Relaxed structures: P63/m Nb3Te4(10-10) on R-3c LaAlO3(11-20)

2 cells of Nb3Te4(10-10) on 2 of LaAlO3(11-20), with [0001] along [2-201]; the film is strained by +3.6% and −0.7% in the plane and −1.7% along its normal. The learned potential PET-MAD placed the film on the substrate, for up to three pairs of terminations. DFT then relaxed up to 6 Å on each side of the interface, with the rest of the substrate held and the rest of the film rigid, and the same atoms of each slab alone.

The interface (28 Al, 28 La, 24 Nb, 84 O and 32 Te atoms), relaxed in r2SCAN+rVV10:
196
Lattice="-0.0204 7.5582 0 -10.6788 0 0 0 0 50.4" pbc="T T F"
O -9.022 0.021 7.015
O -3.682 0.021 7.015
O -9.048 3.772 7.06
O -3.709 3.772 7.06
O -5.52 5.679 7.862
O -0.18 5.679 7.862
La -8.076 1.896 8.003
O -5.452 1.883 8.029
La -2.736 1.896 8.003
O -0.112 1.883 8.029
La -8.083 5.682 7.984
La -2.744 5.682 7.984
Al -10.54 3.81 8.129
Al -5.201 3.81 8.129
Al -10.53 7.535 8.107
Al -5.19 7.535 8.107
O -6.767 3.824 9.212
O -1.428 3.824 9.212
O -6.718 7.517 9.29
O -1.378 7.517 9.29
O -9.435 7.45 9.532
O -4.096 7.45 9.532
O -9.489 3.871 9.601
O -4.15 3.871 9.601
O -8.032 1.891 10.603
O -2.693 1.891 10.603
Al -8.014 0.006 10.727
Al -2.675 0.006 10.727
La -5.359 1.877 10.73
La -0.02 1.877 10.73
Al -8.011 3.773 10.726
Al -2.672 3.773 10.726
O -7.969 5.666 10.846
La -5.397 5.689 10.754
O -2.629 5.666 10.846
La -0.058 5.689 10.754
O -6.587 3.672 11.97
O -1.248 3.672 11.97
O -9.346 0.093 12.08
O -6.683 0.099 12.074
O -4.007 0.093 12.08
O -1.344 0.099 12.074
O -9.243 3.693 12.19
O -3.903 3.693 12.19
O -5.355 5.669 13.254
O -0.015 5.669 13.254
Al -5.339 0 13.405
Al 0 0 13.405
La -8.014 1.89 13.405
La -2.675 1.89 13.405
Al -5.35 3.779 13.405
Al -0.01 3.779 13.405
La -8.024 5.669 13.405
La -2.685 5.669 13.405
O -5.345 1.89 13.555
O -0.005 1.89 13.555
O -6.76 3.885 14.667
O -1.42 3.885 14.667
O -9.289 7.452 14.667
O -3.95 7.452 14.667
O -9.43 3.885 14.817
O -4.09 3.885 14.817
O -6.619 7.452 14.817
O -1.28 7.452 14.817
O -8.014 1.89 15.929
O -2.675 1.89 15.929
Al -8.009 0 16.079
Al -2.67 0 16.079
La -5.345 1.89 16.079
La -0.005 1.89 16.079
Al -8.019 3.779 16.079
Al -2.68 3.779 16.079
La -5.355 5.669 16.079
La -0.015 5.669 16.079
O -8.024 5.669 16.23
O -2.685 5.669 16.23
O -9.419 0.106 17.342
O -4.08 0.106 17.342
O -6.609 3.673 17.342
O -1.27 3.673 17.342
O -6.75 0.106 17.492
O -1.41 0.106 17.492
O -9.279 3.673 17.492
O -3.939 3.673 17.492
O -5.355 5.669 18.604
O -0.015 5.669 18.604
Al -5.339 0 18.754
Al 0 0 18.754
La -8.014 1.89 18.754
La -2.675 1.89 18.754
Al -5.35 3.779 18.754
Al -0.01 3.779 18.754
La -8.024 5.669 18.754
La -2.685 5.669 18.754
O -5.345 1.89 18.905
O -0.005 1.89 18.905
O -9.241 7.462 19.969
O -3.914 7.463 19.968
O -9.374 3.878 20.122
O -6.698 3.887 20.113
O -4.026 3.884 20.082
O -1.36 3.875 20.08
O -6.59 7.448 20.225
O -1.249 7.462 20.198
O -7.948 1.892 21.329
O -2.657 1.887 21.289
La -5.364 1.907 21.437
La -0.058 1.914 21.396
Al -2.707 3.785 21.434
La -5.339 5.654 21.434
La -0.035 5.661 21.409
Al -2.709 7.555 21.438
Al -8.028 3.784 21.467
O -2.692 5.671 21.549
Al -8.032 7.556 21.452
O -8.029 5.671 21.619
O -9.508 0.106 22.535
O -4.191 0.07 22.557
O -4.109 3.699 22.635
O -9.374 3.659 22.724
O -1.395 3.714 22.829
O -1.485 0.071 22.915
O -6.764 3.729 22.981
O -6.853 0.054 23.055
Al -10.634 0.034 23.904
Al -10.63 3.749 23.964
O -5.412 5.662 24.045
O -0.162 5.666 24.017
Al -5.206 0.017 24.095
Al -5.178 3.763 24.111
O -5.414 1.896 24.185
O -0.188 1.889 24.226
La -7.943 5.654 24.203
La -2.749 5.671 24.194
La -7.944 1.907 24.275
La -2.749 1.897 24.274
O -9.286 7.523 25.079
O -3.691 7.538 25.1
O -3.671 3.81 25.157
O -9.402 3.832 25.308
Te -6.526 7.545 26.894
Nb -9.344 7.552 27.047
Te -6.525 3.79 27.137
Nb -9.269 3.793 27.227
Te -0.191 1.864 28.339
Te -0.221 5.697 28.339
Nb -7.943 1.688 28.622
Nb -7.962 5.882 28.652
Te -5.467 1.842 30.262
Te -5.477 5.687 30.264
Te -8.712 3.789 30.672
Te -8.755 0.018 30.832
Te -2.261 0 30.811
Te -2.28 3.778 30.803
Nb -0.282 1.907 31.31
Nb -0.294 5.667 31.309
Nb -4.913 3.761 32.247
Nb -4.924 7.54 32.247
Nb -7.218 1.913 32.425
Nb -7.228 5.692 32.425
Nb -1.21 0.014 33.38
Nb -1.22 3.793 33.38
Te -9.882 1.923 33.863
Te -3.39 1.889 33.853
Te -9.892 5.702 33.863
Te -3.4 5.668 33.853
Te -6.642 0.04 34.413
Te -6.652 3.819 34.413
Nb -4.053 0.009 35.962
Nb -4.063 3.789 35.962
Te -1.314 3.775 36.357
Te -1.324 7.554 36.357
Te -5.481 1.9 37.463
Te -5.491 5.679 37.463
Nb -2.732 1.889 37.862
Nb -2.742 5.668 37.862
Te -0.231 1.886 39.514
Te -0.241 5.665 39.514
Te -7.711 3.776 39.776
Te -7.721 7.555 39.776
Te -3.496 0.002 39.959
Te -3.506 3.781 39.959
Nb -5.679 1.892 40.381
Nb -5.689 5.671 40.381
Nb -10.276 3.776 41.472
Nb -10.286 7.555 41.472
Nb -2.059 1.893 41.587
Nb -2.069 5.672 41.587
Nb -6.802 0.005 42.33
Nb -6.812 3.784 42.33
Te -4.85 1.896 43.071
Te -4.86 5.675 43.071
Te -8.813 1.886 43.203
Te -8.823 5.665 43.203
Te -1.43 0.007 43.522
Te -1.44 3.786 43.522

The strained slab of P63/m Nb3Te4(10-10) alone (24 Nb and 32 Te atoms), relaxed in r2SCAN+rVV10:
56
Lattice="-0.0204 7.5582 0 -10.6788 0 0 0 0 30.24" pbc="T T F"
Nb -9.326 0 6.82
Nb -9.336 3.779 6.82
Te -6.659 0.001 6.859
Te -6.669 3.78 6.859
Te -0.234 1.887 8.074
Te -0.244 5.665 8.074
Nb -8.09 1.889 8.452
Nb -8.1 5.668 8.453
Te -5.555 1.868 10.088
Te -5.565 5.647 10.088
Te -8.805 0.005 10.622
Te -8.815 3.784 10.622
Te -2.328 3.77 10.632
Te -2.338 7.549 10.632
Nb -0.321 1.888 11.118
Nb -0.331 5.667 11.118
Nb -4.99 3.753 12.078
Nb -5 7.532 12.078
Nb -7.295 1.905 12.256
Nb -7.305 5.684 12.256
Nb -1.287 0.006 13.211
Nb -1.297 3.785 13.211
Te -9.959 1.915 13.695
Te -3.467 1.881 13.685
Te -9.969 5.694 13.695
Te -3.477 5.66 13.685
Te -6.718 0.032 14.245
Te -6.729 3.811 14.245
Nb -4.13 0.001 15.794
Nb -4.14 3.781 15.794
Te -1.391 3.767 16.189
Te -1.401 7.546 16.189
Te -5.557 1.892 17.295
Te -5.567 5.671 17.295
Nb -2.809 1.881 17.694
Nb -2.819 5.66 17.694
Te -0.308 1.878 19.346
Te -0.318 5.657 19.346
Te -7.788 3.768 19.608
Te -7.798 7.547 19.608
Te -3.583 3.773 19.791
Te -3.593 7.552 19.791
Nb -5.756 1.884 20.213
Nb -5.766 5.663 20.213
Nb -10.353 3.768 21.303
Nb -10.363 7.547 21.303
Nb -2.136 1.885 21.419
Nb -2.146 5.664 21.419
Nb -6.889 3.776 22.162
Nb -6.899 7.555 22.162
Te -4.926 1.888 22.903
Te -4.937 5.667 22.903
Te -8.89 1.878 23.035
Te -8.9 5.657 23.035
Te -1.517 3.778 23.354
Te -1.527 7.557 23.354

The interface (28 Al, 28 La, 24 Nb, 84 O and 32 Te atoms), relaxed in r2SCAN+rVV10:
196
Lattice="-0.0204 7.5582 0 -10.6788 0 0 0 0 50.4" pbc="T T F"
O -9.016 3.761 6.947
O -3.677 3.761 6.947
O -7.018 0.018 6.951
O -1.679 0.018 6.951
La -8.016 1.891 7.916
La -2.677 1.891 7.916
O -10.692 5.671 7.855
La -8.026 5.672 7.874
O -5.353 5.671 7.855
La -2.687 5.672 7.874
O -5.345 1.888 7.979
O -0.005 1.888 7.979
Al -10.479 3.797 8.041
Al -5.139 3.797 8.041
Al -5.572 7.542 8.042
Al -0.233 7.542 8.042
O -6.788 3.825 9.051
O -1.448 3.825 9.051
O -9.264 7.513 9.06
O -3.925 7.513 9.06
O -9.502 3.83 9.55
O -4.162 3.83 9.55
O -6.55 7.504 9.551
O -1.21 7.504 9.551
O -8.012 1.89 10.535
O -2.673 1.89 10.535
Al -8.012 0.007 10.639
Al -2.673 0.007 10.639
La -5.344 1.89 10.642
La -0.005 1.89 10.642
Al -8.017 3.771 10.637
Al -2.678 3.771 10.637
O -8.025 5.668 10.729
La -5.354 5.671 10.662
O -2.686 5.668 10.729
La -0.015 5.671 10.662
O -9.459 0.08 11.854
O -4.12 0.08 11.854
O -6.569 3.7 11.852
O -1.229 3.7 11.852
O -6.806 0.086 12.12
O -1.466 0.086 12.12
O -9.224 3.691 12.12
O -3.884 3.691 12.12
O -5.355 5.669 13.165
O -0.015 5.669 13.165
Al -5.339 0 13.316
Al 0 0 13.316
La -8.014 1.89 13.316
La -2.675 1.89 13.316
Al -5.35 3.779 13.316
Al -0.01 3.779 13.316
La -8.024 5.669 13.316
La -2.685 5.669 13.316
O -5.345 1.89 13.466
O -0.005 1.89 13.466
O -6.76 3.885 14.578
O -1.42 3.885 14.578
O -9.289 7.452 14.578
O -3.95 7.452 14.578
O -9.43 3.885 14.728
O -4.09 3.885 14.728
O -6.619 7.452 14.728
O -1.28 7.452 14.728
O -8.014 1.89 15.84
O -2.675 1.89 15.84
Al -8.009 0 15.99
Al -2.67 0 15.99
La -5.345 1.89 15.99
La -0.005 1.89 15.99
Al -8.019 3.779 15.99
Al -2.68 3.779 15.99
La -5.355 5.669 15.99
La -0.015 5.669 15.99
O -8.024 5.669 16.141
O -2.685 5.669 16.141
O -9.419 0.106 17.253
O -4.08 0.106 17.253
O -6.609 3.673 17.253
O -1.27 3.673 17.253
O -6.75 0.106 17.403
O -1.41 0.106 17.403
O -9.279 3.673 17.403
O -3.939 3.673 17.403
O -5.355 5.669 18.515
O -0.015 5.669 18.515
Al -5.339 0 18.665
Al 0 0 18.665
La -8.014 1.89 18.665
La -2.675 1.89 18.665
Al -5.35 3.779 18.665
Al -0.01 3.779 18.665
La -8.024 5.669 18.665
La -2.685 5.669 18.665
O -5.345 1.89 18.816
O -0.005 1.89 18.816
O -6.809 3.867 19.876
O -1.475 3.86 19.871
O -9.235 7.468 19.874
O -3.909 7.479 19.882
O -9.469 3.862 20.142
O -4.133 3.852 20.128
O -6.582 7.479 20.138
O -1.243 7.482 20.125
O -8.016 1.891 21.263
La -5.369 1.891 21.322
O -2.68 1.891 21.27
Al -2.673 3.791 21.327
La -5.378 5.659 21.339
Al -2.685 7.547 21.318
La -10.662 1.891 21.356
Al -8.024 3.789 21.365
La -10.675 5.676 21.373
O -2.695 5.668 21.419
Al -8.039 7.549 21.374
O -8.018 5.668 21.47
O -6.531 3.727 22.449
O -9.513 0.045 22.459
O -4.1 0.041 22.502
O -1.216 3.743 22.485
O -1.445 0.024 22.889
O -6.78 0.053 22.916
O -9.239 3.737 22.941
O -3.927 3.751 22.894
Al -5.199 0.017 23.918
Al -10.484 0.011 24.019
La -2.674 1.866 23.962
Al -5.529 3.763 23.951
Al -0.184 3.765 24.022
O -5.341 5.695 23.987
La -2.686 5.692 23.954
O -0.046 5.662 23.983
O -5.319 1.87 24.087
O -0.047 1.887 24.059
La -8.026 5.636 24.14
La -8.017 1.925 24.184
O -1.868 3.789 24.958
O -8.936 7.548 24.991
O -6.944 3.796 25.058
O -3.787 7.543 25.169
Nb -2.625 3.771 26.907
Nb -3.076 7.549 27.019
Te -10.448 3.776 27.098
Te -0.404 7.546 27.091
Te -4.357 1.994 28.268
Te -4.366 5.539 28.269
Nb -1.499 2.115 28.607
Nb -1.506 5.42 28.614
Te -9.685 1.866 30.243
Te -9.694 5.629 30.245
Te -2.276 7.552 30.655
Te -6.504 3.76 30.792
Te -2.278 3.772 30.824
Te -6.462 7.54 30.763
Nb -4.48 1.913 31.275
Nb -4.49 5.623 31.274
Nb -9.127 3.743 32.226
Nb -9.137 7.522 32.226
Nb -0.753 1.895 32.404
Nb -0.763 5.675 32.404
Nb -5.434 3.775 33.359
Nb -5.444 7.554 33.359
Te -7.604 1.871 33.832
Te -3.417 1.905 33.842
Te -7.614 5.65 33.832
Te -3.427 5.684 33.842
Te -0.176 0.022 34.392
Te -0.187 3.801 34.392
Nb -8.277 3.771 35.941
Nb -8.287 7.55 35.941
Te -5.527 3.757 36.336
Te -5.538 7.536 36.336
Te -9.694 1.882 37.442
Te -9.704 5.661 37.442
Nb -6.946 1.871 37.842
Nb -6.956 5.65 37.842
Te -4.444 1.868 39.493
Te -4.455 5.647 39.493
Te -1.246 3.758 39.755
Te -1.256 7.537 39.755
Te -7.72 3.763 39.938
Te -7.73 7.542 39.938
Nb -9.892 1.874 40.36
Nb -9.902 5.653 40.36
Nb -3.811 3.758 41.451
Nb -3.821 7.537 41.451
Nb -6.272 1.875 41.566
Nb -6.282 5.654 41.566
Nb -0.347 3.766 42.309
Nb -0.357 7.545 42.309
Te -9.063 1.878 43.05
Te -9.073 5.657 43.05
Te -2.348 1.869 43.182
Te -2.358 5.648 43.182
Te -5.654 3.768 43.501
Te -5.664 7.547 43.501

The interface (28 Al, 28 La, 24 Nb, 84 O and 32 Te atoms), relaxed in r2SCAN+rVV10:
196
Lattice="-0.0204 7.5582 0 -10.6788 0 0 0 0 50.4" pbc="T T F"
O -8.99 0.021 6.932
O -3.65 0.021 6.932
O -7.043 3.759 6.934
O -1.704 3.759 6.934
O -5.355 5.668 7.828
O -0.015 5.668 7.828
La -8.014 1.893 7.918
La -2.674 1.893 7.918
La -8.025 5.67 7.873
La -2.686 5.67 7.873
O -10.682 1.89 7.96
O -5.343 1.89 7.96
Al -5.569 3.799 8.022
Al -0.229 3.799 8.022
Al -10.48 7.539 8.022
Al -5.141 7.539 8.022
O -9.275 3.832 9.087
O -3.936 3.832 9.087
O -6.774 7.505 9.082
O -1.435 7.505 9.082
O -6.558 3.844 9.512
O -1.219 3.844 9.512
O -9.491 7.489 9.51
O -4.151 7.489 9.51
O -8.014 1.889 10.52
O -2.675 1.889 10.52
Al -8.024 0.007 10.636
Al -2.685 0.007 10.636
La -5.345 1.892 10.642
La -0.006 1.892 10.642
Al -8.004 3.772 10.638
Al -2.665 3.772 10.638
O -8.023 5.67 10.742
La -5.355 5.67 10.656
O -2.683 5.67 10.742
La -0.016 5.67 10.656
O -6.634 0.082 11.93
O -1.295 0.082 11.93
O -9.393 3.697 11.933
O -4.053 3.697 11.933
O -9.291 0.105 12.04
O -3.952 0.105 12.04
O -6.736 3.671 12.039
O -1.396 3.671 12.039
O -5.355 5.669 13.164
O -0.015 5.669 13.164
Al -5.339 0 13.315
Al 0 0 13.315
La -8.014 1.89 13.315
La -2.675 1.89 13.315
Al -5.35 3.779 13.315
Al -0.01 3.779 13.315
La -8.024 5.669 13.315
La -2.685 5.669 13.315
O -5.345 1.89 13.465
O -0.005 1.89 13.465
O -6.76 3.885 14.577
O -1.42 3.885 14.577
O -9.289 7.452 14.577
O -3.95 7.452 14.577
O -9.43 3.885 14.727
O -4.09 3.885 14.727
O -6.619 7.452 14.727
O -1.28 7.452 14.727
O -8.014 1.89 15.839
O -2.675 1.89 15.839
Al -8.009 0 15.99
Al -2.67 0 15.99
La -5.345 1.89 15.99
La -0.005 1.89 15.99
Al -8.019 3.779 15.99
Al -2.68 3.779 15.99
La -5.355 5.669 15.99
La -0.015 5.669 15.99
O -8.024 5.669 16.14
O -2.685 5.669 16.14
O -9.419 0.106 17.252
O -4.08 0.106 17.252
O -6.609 3.673 17.252
O -1.27 3.673 17.252
O -6.75 0.106 17.402
O -1.41 0.106 17.402
O -9.279 3.673 17.402
O -3.939 3.673 17.402
O -5.355 5.669 18.514
O -0.015 5.669 18.514
Al -5.339 0 18.665
Al 0 0 18.665
La -8.014 1.89 18.665
La -2.675 1.89 18.665
Al -5.35 3.779 18.665
Al -0.01 3.779 18.665
La -8.024 5.669 18.665
La -2.685 5.669 18.665
O -5.345 1.89 18.815
O -0.005 1.89 18.815
O -9.314 3.889 19.96
O -3.99 3.874 19.97
O -1.322 3.858 20.034
O -6.731 7.452 19.959
O -4.058 7.483 20.042
O -1.394 7.458 19.957
O -6.657 3.862 20.051
O -9.394 7.472 20.056
O -8.015 1.889 21.245
La -5.37 1.889 21.324
O -2.679 1.888 21.259
Al -2.692 3.791 21.317
La -5.38 5.679 21.334
Al -2.663 7.547 21.327
La -10.66 1.888 21.363
Al -8.047 3.789 21.372
La -10.671 5.661 21.373
O -2.697 5.672 21.429
Al -8.015 7.548 21.362
O -8.018 5.67 21.483
O -1.225 0.044 22.526
O -6.543 0.066 22.488
O -9.501 3.721 22.501
O -4.083 3.727 22.543
O -1.43 3.752 22.849
O -3.939 0.035 22.863
O -9.253 0.05 22.904
O -6.759 3.719 22.873
Al -5.203 3.76 23.929
La -2.683 5.642 23.943
Al -5.524 0.019 23.966
Al -0.181 0.014 24.041
La -2.67 1.916 23.96
Al -10.478 3.764 24.042
O -5.342 5.64 23.995
O -0.042 5.67 23.993
O -5.321 1.909 24.108
O -0.047 1.892 24.079
La -8.024 5.704 24.133
La -8.014 1.85 24.185
O -8.895 3.789 25.007
O -1.9 7.546 24.972
O -6.962 7.537 25.075
O -3.769 3.799 25.182
Nb -2.619 0.004 26.918
Nb -3.063 3.789 27.028
Te -10.435 0.004 27.094
Te -0.389 3.796 27.089
Te -4.351 1.779 28.278
Te -4.368 5.789 28.28
Nb -1.491 1.665 28.608
Nb -1.506 5.913 28.618
Te -9.68 1.87 30.248
Te -9.689 5.666 30.248
Te -2.26 3.793 30.661
Te -6.487 0.002 30.798
Te -2.262 0.018 30.827
Te -6.447 3.782 30.769
Nb -4.475 1.868 31.281
Nb -4.485 5.712 31.28
Nb -9.121 3.764 32.231
Nb -9.131 7.543 32.231
Nb -0.747 1.917 32.409
Nb -0.757 5.696 32.409
Nb -5.418 0.017 33.364
Nb -5.428 3.796 33.364
Te -7.598 1.892 33.837
Te -3.411 1.927 33.847
Te -7.608 5.671 33.837
Te -3.422 5.706 33.847
Te -0.171 0.043 34.397
Te -0.181 3.823 34.397
Nb -8.261 0.013 35.946
Nb -8.271 3.792 35.946
Te -5.512 -0.001 36.341
Te -5.522 3.779 36.341
Te -9.689 1.903 37.447
Te -9.699 5.683 37.447
Nb -6.94 1.892 37.847
Nb -6.95 5.671 37.847
Te -4.439 1.889 39.498
Te -4.449 5.668 39.498
Te -1.23 0 39.76
Te -1.24 3.78 39.76
Te -7.704 0.005 39.944
Te -7.714 3.784 39.944
Nb -9.887 1.895 40.365
Nb -9.897 5.674 40.365
Nb -3.795 0 41.456
Nb -3.805 3.779 41.456
Nb -6.267 1.896 41.571
Nb -6.277 5.675 41.571
Nb -0.331 0.009 42.315
Nb -0.341 3.788 42.315
Te -9.058 1.899 43.055
Te -9.068 5.679 43.055
Te -2.342 1.89 43.188
Te -2.352 5.669 43.188
Te -5.638 0.01 43.506
Te -5.648 3.789 43.506
